Relaxed structures from a DFT study of these cases:
- In in place of one Rh atom in the top plane of the Rh(100) surface
- In in place of one Rh atom 1.8 Å below the Rh(100) surface
- In in place of one Rh atom 3.7 Å below the Rh(100) surface

They can include metastable forms, forms that only their symmetry keeps from distorting, and reference structures, such as a clean host or a free molecule. Many lattices were held, and may come from another functional. Learned potentials proposed many of the starting structures, and made any amorphous part.

A slab (1 In and 47 Rh atoms), relaxed in rev-vdW-DF2 with the first 16 atoms held:
48
Lattice="7.6136 0 0 0 7.6136 0 0 0 23" pbc="T T F"
Rh 1.903 0 5.5
Rh 5.71 0 5.5
Rh 0 1.903 5.5
Rh 3.807 1.903 5.5
Rh 1.903 3.807 5.5
Rh 5.71 3.807 5.5
Rh 0 5.71 5.5
Rh 3.807 5.71 5.5
Rh 0 0 7.403
Rh 3.807 0 7.403
Rh 1.903 1.903 7.403
Rh 5.71 1.903 7.403
Rh 0 3.807 7.403
Rh 3.807 3.807 7.403
Rh 1.903 5.71 7.403
Rh 5.71 5.71 7.403
Rh 1.903 0.006 9.301
Rh 5.71 0.005 9.294
Rh 3.811 1.903 9.294
Rh 7.609 1.904 9.294
Rh 1.903 3.801 9.301
Rh 5.71 3.802 9.294
Rh 3.813 5.71 9.301
Rh 7.608 5.71 9.301
Rh 1.904 1.904 11.201
Rh 5.711 1.904 11.221
Rh 0.007 3.814 11.215
Rh 3.8 3.814 11.215
Rh 1.904 5.711 11.231
Rh 5.71 5.71 11.201
Rh 0.007 7.607 11.215
Rh 3.8 7.607 11.215
Rh 0.01 1.904 13.1
Rh 3.798 1.903 13.1
Rh 1.904 3.815 13.134
Rh 5.711 3.816 13.1
Rh 0.008 5.71 13.134
Rh 3.799 5.71 13.133
Rh 1.904 7.606 13.134
Rh 5.711 7.604 13.1
Rh 1.904 1.903 14.936
Rh 5.711 1.904 14.935
Rh 5.711 5.71 14.936
Rh 3.843 0.036 14.952
Rh 7.578 0.036 14.952
Rh 3.843 3.771 14.952
Rh 7.578 3.771 14.952
In 1.904 5.711 15.436

A slab (1 In and 47 Rh atoms), relaxed in rev-vdW-DF2 with the first 16 atoms held:
48
Lattice="7.6136 0 0 0 7.6136 0 0 0 23" pbc="T T F"
Rh 1.903 0 5.5
Rh 5.71 0 5.5
Rh 0 1.903 5.5
Rh 3.807 1.903 5.5
Rh 1.903 3.807 5.5
Rh 5.71 3.807 5.5
Rh 0 5.71 5.5
Rh 3.807 5.71 5.5
Rh 0 0 7.403
Rh 3.807 0 7.403
Rh 1.903 1.903 7.403
Rh 5.71 1.903 7.403
Rh 0 3.807 7.403
Rh 3.807 3.807 7.403
Rh 1.903 5.71 7.403
Rh 5.71 5.71 7.403
Rh 0 1.903 9.307
Rh 3.807 1.903 9.28
Rh 1.905 3.809 9.297
Rh 5.708 3.809 9.297
Rh 0 5.71 9.28
Rh 3.807 5.71 9.3
Rh 1.905 7.612 9.298
Rh 5.708 7.612 9.297
Rh 1.939 1.903 11.193
Rh 5.675 1.903 11.193
Rh 0 3.842 11.193
Rh 3.807 3.813 11.228
Rh 1.909 5.71 11.228
Rh 5.704 5.71 11.228
Rh 0 7.578 11.193
Rh 3.807 7.608 11.228
In 0 1.903 13.148
Rh 3.807 1.903 13.142
Rh 1.927 3.831 13.145
Rh 5.686 3.831 13.145
Rh 0 5.71 13.142
Rh 1.927 7.59 13.145
Rh 5.686 7.59 13.145
Rh 3.807 5.71 13.163
Rh 3.807 -0.001 14.989
Rh 1.944 1.903 15.035
Rh 5.67 1.903 15.035
Rh 0 3.847 15.035
Rh 3.807 3.807 14.989
Rh 1.904 5.71 14.989
Rh 5.71 5.71 14.989
Rh 0 7.574 15.035

A slab (1 In and 47 Rh atoms), relaxed in rev-vdW-DF2 with the first 16 atoms held:
48
Lattice="7.6136 0 0 0 7.6136 0 0 0 23" pbc="T T F"
Rh 1.903 0 5.5
Rh 5.71 0 5.5
Rh 0 1.903 5.5
Rh 3.807 1.903 5.5
Rh 1.903 3.807 5.5
Rh 5.71 3.807 5.5
Rh 0 5.71 5.5
Rh 3.807 5.71 5.5
Rh 0 0 7.403
Rh 3.807 0 7.403
Rh 1.903 1.903 7.403
Rh 5.71 1.903 7.403
Rh 0 3.807 7.403
Rh 3.807 3.807 7.403
Rh 1.903 5.71 7.403
Rh 5.71 5.71 7.403
Rh 1.903 0 9.304
Rh 5.711 0 9.304
Rh 0 1.872 9.282
Rh 3.807 1.904 9.304
Rh 1.935 3.807 9.282
Rh 5.679 3.807 9.282
Rh 0 5.742 9.282
Rh 3.807 5.71 9.304
Rh 0 0 11.246
Rh 1.946 1.861 11.244
Rh 5.668 1.861 11.244
In 0 3.807 11.234
Rh 3.807 3.807 11.246
Rh 1.946 5.753 11.244
Rh 5.668 5.753 11.244
Rh 3.807 0 11.261
Rh 1.9 0 13.176
Rh 5.714 0 13.176
Rh 0 1.886 13.206
Rh 3.807 1.907 13.176
Rh 1.921 3.807 13.207
Rh 5.693 3.807 13.206
Rh 0 5.728 13.206
Rh 3.807 5.706 13.176
Rh 0 0 15.028
Rh 3.807 0 14.999
Rh 1.91 1.897 15.018
Rh 5.704 1.897 15.018
Rh 0 3.807 15.007
Rh 3.807 3.807 15.028
Rh 1.91 5.717 15.018
Rh 5.704 5.717 15.018
